Relaxed structures: amorphous P0.5Y0.5O1.45N0.36 on 4H-SiC

The learned potential PET-MAD made the insulator by melting and quenching. DFT then relaxed each cell, the stacks only partly.

A periodic stack with two interfaces, and hydrogen caps where the channel is cut (C120H24N16O60P18Si120Y18), relaxed in r2SCAN:
376
Lattice="9.2284 5.328 0 -9.2284 5.328 0 0 0 46.5755" pbc="T T T"
Si -4.565 2.692 0.033
Si -6.119 5.335 0.015
Si 6.176 5.34 0.026
Si -3.119 5.371 -0.001
Si -1.57 7.976 0.002
Si 1.534 8.007 -0.003
Si -4.619 7.985 0.059
Si 0.01 5.335 0.305
C 0.004 1.762 0.58
C 1.553 4.431 0.553
C -7.694 4.455 0.566
C -1.558 4.464 0.573
C 4.609 4.456 0.594
C 0.003 7.112 0.648
C 3.079 7.129 0.614
C -1.518 9.759 0.6
C -3.049 1.778 0.661
C 3.067 1.778 0.671
C -4.591 4.451 0.679
C -3.075 7.103 0.685
Si -3.068 1.772 2.517
Si 0.003 1.76 2.47
Si 3.07 1.773 2.517
Si -4.613 4.446 2.528
Si -1.55 4.443 2.532
Si 1.55 4.435 2.512
Si 4.612 4.447 2.491
Si 7.697 4.444 2.486
Si -7.691 4.45 2.475
Si -3.08 7.106 2.533
Si 3.08 7.109 2.494
Si 0.001 7.111 2.55
C -1.538 0.888 3.142
C 1.538 0.888 3.142
C -6.152 3.552 3.142
C -3.076 3.552 3.142
C 0 3.552 3.142
C 3.076 3.552 3.142
C 6.152 3.552 3.142
C -4.614 6.216 3.142
C -1.538 6.216 3.142
C 1.538 6.216 3.142
C 4.614 6.216 3.142
C 0 8.88 3.142
Si -1.538 0.888 5.036
Si 1.538 0.888 5.036
Si -6.152 3.552 5.036
Si -3.076 3.552 5.036
Si 0 3.552 5.036
Si 3.076 3.552 5.036
Si 6.152 3.552 5.036
Si -4.614 6.216 5.036
Si -1.538 6.216 5.036
Si 1.538 6.216 5.036
Si 4.614 6.216 5.036
Si 0 8.88 5.036
C -3.076 1.776 5.666
C 0 1.776 5.666
C 3.076 1.776 5.666
C -7.69 4.44 5.666
C -4.614 4.44 5.666
C -1.538 4.44 5.666
C 1.538 4.44 5.666
C 4.614 4.44 5.666
C 7.69 4.44 5.666
C -3.076 7.104 5.666
C 0 7.104 5.666
C 3.076 7.104 5.666
Si -3.076 1.776 7.554
Si 0 1.776 7.554
Si 3.076 1.776 7.554
Si -7.69 4.44 7.554
Si -4.614 4.44 7.554
Si -1.538 4.44 7.554
Si 1.538 4.44 7.554
Si 4.614 4.44 7.554
Si 7.69 4.44 7.554
Si -3.076 7.104 7.554
Si 0 7.104 7.554
Si 3.076 7.104 7.554
C 0 0 8.178
C -4.614 2.664 8.178
C -1.538 2.664 8.178
C 1.538 2.664 8.178
C 4.614 2.664 8.178
C -6.152 5.328 8.178
C -3.076 5.328 8.178
C 0 5.328 8.178
C 3.076 5.328 8.178
C 6.152 5.328 8.178
C -1.538 7.992 8.178
C 1.538 7.992 8.178
Si 0 0 10.071
Si -4.614 2.664 10.071
Si -1.538 2.664 10.071
Si 1.538 2.664 10.071
Si 4.614 2.664 10.071
Si -6.152 5.328 10.071
Si -3.076 5.328 10.071
Si 0 5.328 10.071
Si 3.076 5.328 10.071
Si 6.152 5.328 10.071
Si -1.538 7.992 10.071
Si 1.538 7.992 10.071
C -3.076 1.776 10.702
C 0 1.776 10.702
C 3.076 1.776 10.702
C -7.69 4.44 10.702
C -4.614 4.44 10.702
C -1.538 4.44 10.702
C 1.538 4.44 10.702
C 4.614 4.44 10.702
C 7.69 4.44 10.702
C -3.076 7.104 10.702
C 0 7.104 10.702
C 3.076 7.104 10.702
H -3.076 1.776 11.772
H 0 1.776 11.772
H 3.076 1.776 11.772
H -7.69 4.44 11.772
H -4.614 4.44 11.772
H -1.538 4.44 11.772
H 1.538 4.44 11.772
H 4.614 4.44 11.772
H 7.69 4.44 11.772
H -3.076 7.104 11.772
H 0 7.104 11.772
H 3.076 7.104 11.772
H -3.076 1.776 15.632
H 0 1.776 15.632
H 3.076 1.776 15.632
H -7.69 4.44 15.632
H -4.614 4.44 15.632
H -1.538 4.44 15.632
H 1.538 4.44 15.632
H 4.614 4.44 15.632
H 7.69 4.44 15.632
H -3.076 7.104 15.632
H 0 7.104 15.632
H 3.076 7.104 15.632
C -3.076 1.776 16.702
C 0 1.776 16.702
C 3.076 1.776 16.702
C -7.69 4.44 16.702
C -4.614 4.44 16.702
C -1.538 4.44 16.702
C 1.538 4.44 16.702
C 4.614 4.44 16.702
C 7.69 4.44 16.702
C -3.076 7.104 16.702
C 0 7.104 16.702
C 3.076 7.104 16.702
Si 0 0 17.333
Si -4.614 2.664 17.333
Si -1.538 2.664 17.333
Si 1.538 2.664 17.333
Si 4.614 2.664 17.333
Si -6.152 5.328 17.333
Si -3.076 5.328 17.333
Si 0 5.328 17.333
Si 3.076 5.328 17.333
Si 6.152 5.328 17.333
Si -1.538 7.992 17.333
Si 1.538 7.992 17.333
C 0 0 19.227
C -4.614 2.664 19.227
C -1.538 2.664 19.227
C 1.538 2.664 19.227
C 4.614 2.664 19.227
C -6.152 5.328 19.227
C -3.076 5.328 19.227
C 0 5.328 19.227
C 3.076 5.328 19.227
C 6.152 5.328 19.227
C -1.538 7.992 19.227
C 1.538 7.992 19.227
Si -3.076 1.776 19.85
Si 0 1.776 19.85
Si 3.076 1.776 19.85
Si -7.69 4.44 19.85
Si -4.614 4.44 19.85
Si -1.538 4.44 19.85
Si 1.538 4.44 19.85
Si 4.614 4.44 19.85
Si 7.69 4.44 19.85
Si -3.076 7.104 19.85
Si 0 7.104 19.85
Si 3.076 7.104 19.85
C -3.076 1.776 21.738
C 0 1.776 21.738
C 3.076 1.776 21.738
C -7.69 4.44 21.738
C -4.614 4.44 21.738
C -1.538 4.44 21.738
C 1.538 4.44 21.738
C 4.614 4.44 21.738
C 7.69 4.44 21.738
C -3.076 7.104 21.738
C 0 7.104 21.738
C 3.076 7.104 21.738
Si -1.538 0.888 22.369
Si 1.538 0.888 22.369
Si -6.152 3.552 22.369
Si -3.076 3.552 22.369
Si 0 3.552 22.369
Si 3.076 3.552 22.369
Si 6.152 3.552 22.369
Si -4.614 6.216 22.369
Si -1.538 6.216 22.369
Si 1.538 6.216 22.369
Si 4.614 6.216 22.369
Si 0 8.88 22.369
C -1.538 0.888 24.262
C 1.538 0.888 24.262
C -6.152 3.552 24.262
C -3.076 3.552 24.262
C 0 3.552 24.262
C 3.076 3.552 24.262
C 6.152 3.552 24.262
C -4.614 6.216 24.262
C -1.538 6.216 24.262
C 1.538 6.216 24.262
C 4.614 6.216 24.262
C 0 8.88 24.262
Si -3.075 1.781 24.885
Si -0.006 1.778 24.91
Si -4.619 4.443 24.91
Si -1.54 4.434 24.852
Si 1.536 4.43 24.88
Si 4.608 4.433 24.91
Si 7.697 4.45 24.913
Si -3.082 7.121 24.885
Si 0.001 7.116 24.881
Si 3.09 7.109 24.907
Si 1.535 9.761 24.949
Si 3.073 1.773 24.957
C -1.554 4.416 26.677
C 1.518 4.417 26.739
C -3.094 7.138 26.729
C 0.01 7.115 26.739
C 6.142 7.092 26.739
C -0.035 1.766 26.782
C -4.621 4.44 26.794
C 4.577 4.417 26.799
C 7.695 4.451 26.792
C 3.124 7.097 26.825
C -6.183 7.075 26.893
C 1.534 9.719 26.902
Si -0.049 5.333 27.289
Si -3.042 5.37 27.313
Si -4.537 2.69 27.449
Si -1.587 2.683 27.422
Si 3.032 5.304 27.369
Si 6.135 5.333 27.405
Si 1.563 7.905 27.445
Si -1.548 8.001 27.407
Si -0.018 0.037 27.531
Si 1.468 2.689 27.502
Si 4.618 2.67 27.535
Si -6.146 5.289 27.579
O -0.143 5.402 28.854
O -2.924 5.457 28.877
O 2.754 5.283 29.014
O 6.043 5.37 28.979
O -1.521 8.024 29
N -1.76 2.748 29.106
O -4.318 2.759 29.121
O 1.701 7.581 29.138
N 0.105 0.159 29.243
N 1.152 2.735 29.184
O -4.556 7.986 29.151
N -6.002 5.135 29.282
P 0.601 1.487 30.002
P -3.033 2.794 30.081
P 2.271 6.345 30.086
Y -4.013 6.194 30.45
Y -0.525 4.293 30.5
Y -0.272 8.476 30.588
P -6.611 4.995 30.725
O -2.868 4.089 30.921
Y 5.457 4.783 30.857
O 1.071 5.97 30.94
O 3.475 6.561 30.925
O -7.491 6.287 31.03
O -0.251 2.096 31.173
N 6.067 6.986 31.24
O 1.779 9.157 31.297
O 7.606 4.505 31.544
O -5.507 5.171 31.774
O -3.652 8.026 31.832
O -1.288 7.124 32.062
Y -1.033 0.738 32.754
P 5.723 7.26 32.83
P -2.609 7.374 32.778
O -3.187 5.984 33.113
O -4.695 2.756 33.194
O 5.565 5.733 33.29
O -2.229 2.438 33.504
Y -6.453 3.861 33.604
N -8.346 5.348 34.023
O -2.57 8.142 34.117
P 1.925 1.439 34.309
O -5.952 6.024 34.712
O 7.808 5.46 35.155
Y -3.652 6.205 35.238
Y 5.678 4.527 35.321
O 2.502 8.272 35.394
P 0.085 0.108 35.472
N 0.795 1.616 35.708
O 3.594 4.924 36.144
O -3.982 7.942 36.434
O 0.347 9.831 36.623
O -4.393 4.771 36.809
N -1.887 5.067 36.761
O 0.296 6.447 36.849
O 0.527 3.965 36.853
P 0.717 2.409 37.144
Y 1.689 8.137 37.207
P -0.403 5.221 37.369
O 5.442 5.726 37.444
P 3.917 5.362 37.561
P -3.157 4.696 37.712
O -0.498 1.843 37.811
O 2.024 2.206 37.856
O 2.983 6.468 38.12
Y -5.067 7.423 38.27
O -2.953 3.435 38.548
O 3.7 4.27 38.653
O -3.342 5.836 38.761
O -0.293 5.153 38.919
Y 6.989 6.476 38.924
O 1.862 8.762 39.603
O 6.894 4.294 39.904
Y 1.867 5.4 39.979
O 5.238 6.586 40.107
O -1.215 2.609 40.397
O -5.309 6.826 40.375
Y -2.391 4.803 40.545
O 1.245 3.468 40.753
P 1.818 8.2 41.005
O 0.693 7.139 41.164
N -2.765 7.227 41.195
P -2.777 8.909 41.173
P 4.747 7.36 41.294
P -0.117 3.111 41.37
O -3.988 3.476 41.365
N 3.114 7.21 41.359
P -4.413 7.276 41.52
N 4.822 3.62 41.593
O -0.728 4.379 41.977
O 1.665 9.213 42.193
O 0.068 1.941 42.363
O 7.234 4.244 42.374
O 5.205 6.625 42.608
N -4.894 6.385 42.778
Y -7.483 6.249 43.49
Y -0.273 8.591 43.536
Y -1.794 1.237 43.583
Y 4.699 4.383 43.758
Y 3.204 7.525 43.801
P -4.632 6.299 44.367
N -0.029 10.604 44.624
N 3.113 5.504 44.744
O 1.607 2.531 44.882
N -5.899 5.427 44.89
O -3.325 5.531 44.898
N -4.565 7.806 44.938
O 1.399 7.97 44.935
O -1.546 2.738 44.952
O -4.47 2.763 45.015
O 6.222 5.353 44.968
O -1.514 7.813 44.985
Si 3.086 5.389 46.428
Si -0.006 10.652 46.369
Si 1.551 2.626 46.482
Si -1.524 2.663 46.547

A periodic stack with two interfaces, and hydrogen caps where the channel is cut (C120H24N16O60P18Si120Y18), relaxed in r2SCAN:
376
Lattice="9.2284 5.328 0 -9.2284 5.328 0 0 0 44.7097" pbc="T T T"
Si 1.524 2.706 0.012
Si -4.59 2.654 0.112
Si 3.135 5.357 0.115
Si -1.575 7.997 0.057
Si 4.602 2.657 0.154
C 7.682 4.46 0.544
C -0.008 1.789 0.612
C -4.607 4.452 0.577
C -1.545 4.464 0.611
C 1.572 4.476 0.644
C -6.171 7.089 0.625
C -0.016 7.131 0.586
C 1.51 9.756 0.585
C -3.063 1.771 0.659
C 4.643 4.441 0.659
C -3.076 7.103 0.699
C 3.077 7.13 0.669
Si -0.002 1.774 2.493
Si -4.61 4.443 2.5
Si -1.542 4.445 2.498
Si 1.542 4.447 2.523
Si 4.624 4.444 2.537
Si 7.689 4.449 2.485
Si -6.163 7.095 2.515
Si -0.003 7.106 2.499
Si 3.07 7.112 2.534
Si 6.16 7.098 2.522
Si 1.53 9.763 2.481
Si -3.07 7.097 2.553
C -1.538 0.888 3.142
C 1.538 0.888 3.142
C -6.152 3.552 3.142
C -3.076 3.552 3.142
C 0 3.552 3.142
C 3.076 3.552 3.142
C 6.152 3.552 3.142
C -4.614 6.216 3.142
C -1.538 6.216 3.142
C 1.538 6.216 3.142
C 4.614 6.216 3.142
C 0 8.88 3.142
Si -1.538 0.888 5.036
Si 1.538 0.888 5.036
Si -6.152 3.552 5.036
Si -3.076 3.552 5.036
Si 0 3.552 5.036
Si 3.076 3.552 5.036
Si 6.152 3.552 5.036
Si -4.614 6.216 5.036
Si -1.538 6.216 5.036
Si 1.538 6.216 5.036
Si 4.614 6.216 5.036
Si 0 8.88 5.036
C -3.076 1.776 5.666
C 0 1.776 5.666
C 3.076 1.776 5.666
C -7.69 4.44 5.666
C -4.614 4.44 5.666
C -1.538 4.44 5.666
C 1.538 4.44 5.666
C 4.614 4.44 5.666
C 7.69 4.44 5.666
C -3.076 7.104 5.666
C 0 7.104 5.666
C 3.076 7.104 5.666
Si -3.076 1.776 7.554
Si 0 1.776 7.554
Si 3.076 1.776 7.554
Si -7.69 4.44 7.554
Si -4.614 4.44 7.554
Si -1.538 4.44 7.554
Si 1.538 4.44 7.554
Si 4.614 4.44 7.554
Si 7.69 4.44 7.554
Si -3.076 7.104 7.554
Si 0 7.104 7.554
Si 3.076 7.104 7.554
C 0 0 8.178
C -4.614 2.664 8.178
C -1.538 2.664 8.178
C 1.538 2.664 8.178
C 4.614 2.664 8.178
C -6.152 5.328 8.178
C -3.076 5.328 8.178
C 0 5.328 8.178
C 3.076 5.328 8.178
C 6.152 5.328 8.178
C -1.538 7.992 8.178
C 1.538 7.992 8.178
Si 0 0 10.071
Si -4.614 2.664 10.071
Si -1.538 2.664 10.071
Si 1.538 2.664 10.071
Si 4.614 2.664 10.071
Si -6.152 5.328 10.071
Si -3.076 5.328 10.071
Si 0 5.328 10.071
Si 3.076 5.328 10.071
Si 6.152 5.328 10.071
Si -1.538 7.992 10.071
Si 1.538 7.992 10.071
C -3.076 1.776 10.702
C 0 1.776 10.702
C 3.076 1.776 10.702
C -7.69 4.44 10.702
C -4.614 4.44 10.702
C -1.538 4.44 10.702
C 1.538 4.44 10.702
C 4.614 4.44 10.702
C 7.69 4.44 10.702
C -3.076 7.104 10.702
C 0 7.104 10.702
C 3.076 7.104 10.702
H -3.076 1.776 11.772
H 0 1.776 11.772
H 3.076 1.776 11.772
H -7.69 4.44 11.772
H -4.614 4.44 11.772
H -1.538 4.44 11.772
H 1.538 4.44 11.772
H 4.614 4.44 11.772
H 7.69 4.44 11.772
H -3.076 7.104 11.772
H 0 7.104 11.772
H 3.076 7.104 11.772
H -3.076 1.776 15.632
H 0 1.776 15.632
H 3.076 1.776 15.632
H -7.69 4.44 15.632
H -4.614 4.44 15.632
H -1.538 4.44 15.632
H 1.538 4.44 15.632
H 4.614 4.44 15.632
H 7.69 4.44 15.632
H -3.076 7.104 15.632
H 0 7.104 15.632
H 3.076 7.104 15.632
C -3.076 1.776 16.702
C 0 1.776 16.702
C 3.076 1.776 16.702
C -7.69 4.44 16.702
C -4.614 4.44 16.702
C -1.538 4.44 16.702
C 1.538 4.44 16.702
C 4.614 4.44 16.702
C 7.69 4.44 16.702
C -3.076 7.104 16.702
C 0 7.104 16.702
C 3.076 7.104 16.702
Si 0 0 17.333
Si -4.614 2.664 17.333
Si -1.538 2.664 17.333
Si 1.538 2.664 17.333
Si 4.614 2.664 17.333
Si -6.152 5.328 17.333
Si -3.076 5.328 17.333
Si 0 5.328 17.333
Si 3.076 5.328 17.333
Si 6.152 5.328 17.333
Si -1.538 7.992 17.333
Si 1.538 7.992 17.333
C 0 0 19.227
C -4.614 2.664 19.227
C -1.538 2.664 19.227
C 1.538 2.664 19.227
C 4.614 2.664 19.227
C -6.152 5.328 19.227
C -3.076 5.328 19.227
C 0 5.328 19.227
C 3.076 5.328 19.227
C 6.152 5.328 19.227
C -1.538 7.992 19.227
C 1.538 7.992 19.227
Si -3.076 1.776 19.85
Si 0 1.776 19.85
Si 3.076 1.776 19.85
Si -7.69 4.44 19.85
Si -4.614 4.44 19.85
Si -1.538 4.44 19.85
Si 1.538 4.44 19.85
Si 4.614 4.44 19.85
Si 7.69 4.44 19.85
Si -3.076 7.104 19.85
Si 0 7.104 19.85
Si 3.076 7.104 19.85
C -3.076 1.776 21.738
C 0 1.776 21.738
C 3.076 1.776 21.738
C -7.69 4.44 21.738
C -4.614 4.44 21.738
C -1.538 4.44 21.738
C 1.538 4.44 21.738
C 4.614 4.44 21.738
C 7.69 4.44 21.738
C -3.076 7.104 21.738
C 0 7.104 21.738
C 3.076 7.104 21.738
Si -1.538 0.888 22.369
Si 1.538 0.888 22.369
Si -6.152 3.552 22.369
Si -3.076 3.552 22.369
Si 0 3.552 22.369
Si 3.076 3.552 22.369
Si 6.152 3.552 22.369
Si -4.614 6.216 22.369
Si -1.538 6.216 22.369
Si 1.538 6.216 22.369
Si 4.614 6.216 22.369
Si 0 8.88 22.369
C -1.538 0.888 24.262
C 1.538 0.888 24.262
C -6.152 3.552 24.262
C -3.076 3.552 24.262
C 0 3.552 24.262
C 3.076 3.552 24.262
C 6.152 3.552 24.262
C -4.614 6.216 24.262
C -1.538 6.216 24.262
C 1.538 6.216 24.262
C 4.614 6.216 24.262
C 0 8.88 24.262
Si -4.62 4.436 24.836
Si 4.618 4.431 24.844
Si -0.003 1.777 24.926
Si -1.541 4.444 24.943
Si 1.532 4.428 24.913
Si -6.155 7.096 24.924
Si -3.064 7.122 24.87
Si 0.002 7.106 24.918
Si 3.08 7.1 24.861
Si 6.156 7.1 24.854
Si -1.536 9.755 24.908
Si 1.533 9.766 24.896
C -4.632 4.413 26.661
C 4.613 4.414 26.698
C 6.157 7.072 26.714
C -3.044 7.159 26.71
C -0.01 1.768 26.835
C 1.537 4.405 26.833
C 0.037 7.1 26.825
C 3.105 7.083 26.754
C -1.535 9.744 26.809
C 1.535 9.759 26.791
C -1.566 4.453 26.886
C -6.158 7.078 26.916
Si -4.558 2.667 27.272
Si 3.092 5.298 27.299
Si 6.152 5.305 27.289
Si -3.175 5.404 27.327
Si -6.125 5.256 27.401
Si -4.575 7.977 27.366
Si 1.587 7.982 27.352
Si -1.578 2.628 27.47
Si 1.494 2.638 27.526
Si 0.012 5.334 27.52
Si -0.02 10.633 27.475
Si -1.514 7.955 27.554
O -3.826 5.787 28.734
N -4.531 2.849 29.033
O 3.362 5.233 28.98
O 5.911 5.204 28.978
N -1.859 2.356 29.112
O 4.644 3.044 29.075
O -6.202 4.863 29.065
O 0.2 5.418 29.108
O 2.002 7.972 29.07
O -0.077 10.563 29.07
O 1.387 2.622 29.186
N -1.503 7.776 29.244
P 4.626 4.547 29.578
P -5.937 3.442 29.65
P -3.009 2.976 29.959
O -2.759 4.404 30.484
Y -3.151 6.7 30.491
Y 0.265 6.947 30.633
P 1.256 2.469 30.771
O 4.663 4.669 31.042
Y 8.38 5.679 30.956
O 1.542 0.987 31.088
N 3.324 8.643 31.209
N -3.295 2.156 31.324
O -0.191 2.689 31.273
O 2.207 3.462 31.369
O -0.007 8.945 31.793
O -1.527 6.222 31.927
P -4.608 2.708 32.134
O -4.614 6.948 32.133
Y -1.798 4.082 32.643
Y 3.169 4.928 32.696
N 1.11 6.195 32.733
Y -7.237 4.719 32.757
O -2.977 8.712 32.764
O 4.07 6.894 32.927
O -4.228 3.949 32.953
O 0.026 0.534 33.144
P -4.078 7.767 33.305
Y -1.05 7.823 33.397
O 3.985 3.254 33.96
O -6.254 5.854 34.205
P 1.076 5.787 34.251
O 1.178 4.25 34.412
O 7.145 6.341 34.356
O -3.367 6.899 34.371
P -0.676 0.462 34.52
O -2.292 4.061 34.712
O 1.928 8.581 34.833
O 2.559 6.148 34.91
O -0.694 9.6 34.922
O -0.013 6.527 35.073
Y 2.173 2.26 35.235
Y -4.394 5.007 35.186
O 0.146 1.32 35.491
P 2.924 7.629 35.567
N 4.416 8.032 35.642
Y -2.579 2.358 36.051
Y 0.157 8.331 36.612
O -5.698 6.261 36.772
O 2.274 7.395 36.974
O 7.297 5.887 37.217
O 2.355 2.975 37.348
O -3.1 5.098 37.538
O -2.208 8.794 37.671
P 3.082 1.788 37.982
P 6.598 4.913 38.143
O 5.079 5.168 38.125
O -0.38 6.612 38.058
O 0.967 9.562 38.084
N -1.41 3.322 38.245
O -3.791 2.82 38.28
P -2.879 4.006 38.636
Y 3.772 6.869 38.703
Y -2.657 6.94 38.824
P -0.33 2.374 38.865
N -4.838 7.534 38.86
N -7.163 6.359 39.018
P -7.478 4.787 39.247
P 0.176 6.632 39.483
O -6.183 3.997 39.564
O 7.115 5.062 39.598
O 1.649 7.019 39.626
N -3.017 4.632 40.085
O 0.146 5.258 40.17
O -0.765 7.581 40.264
O -0.236 2.457 40.428
P -5.027 7.719 40.46
O 0.852 10.104 40.52
O 3.198 3.438 40.856
N 4.184 6.712 40.98
N -3.417 7.766 40.978
O -5.486 6.366 41.075
Y -1.276 9.641 41.399
Y -4.947 4.218 41.461
Y 1.568 1.339 41.639
Y -1.285 4.236 41.631
Y 1.841 6.023 41.719
P 4.739 6.319 42.381
P -3.245 7.203 42.486
N 6.011 5.492 42.871
N -3.117 5.642 42.887
O -0.036 0.061 42.975
O -6.262 5.185 43.045
N 0.113 5.344 42.993
O 1.586 7.788 43.002
O -1.91 7.969 43.044
O -1.649 2.76 43.084
O 1.516 2.813 43.124
O 4.677 7.81 43.142
O 3.453 5.541 43.164
O -4.444 7.896 43.217
Si 0.002 0.03 44.614
Si 6.148 5.363 44.624
Si 1.544 7.978 44.611
Si -1.548 2.683 44.679
Si -6.189 5.299 44.656
Si 0.016 5.326 44.672
Si -3.069 5.365 44.669
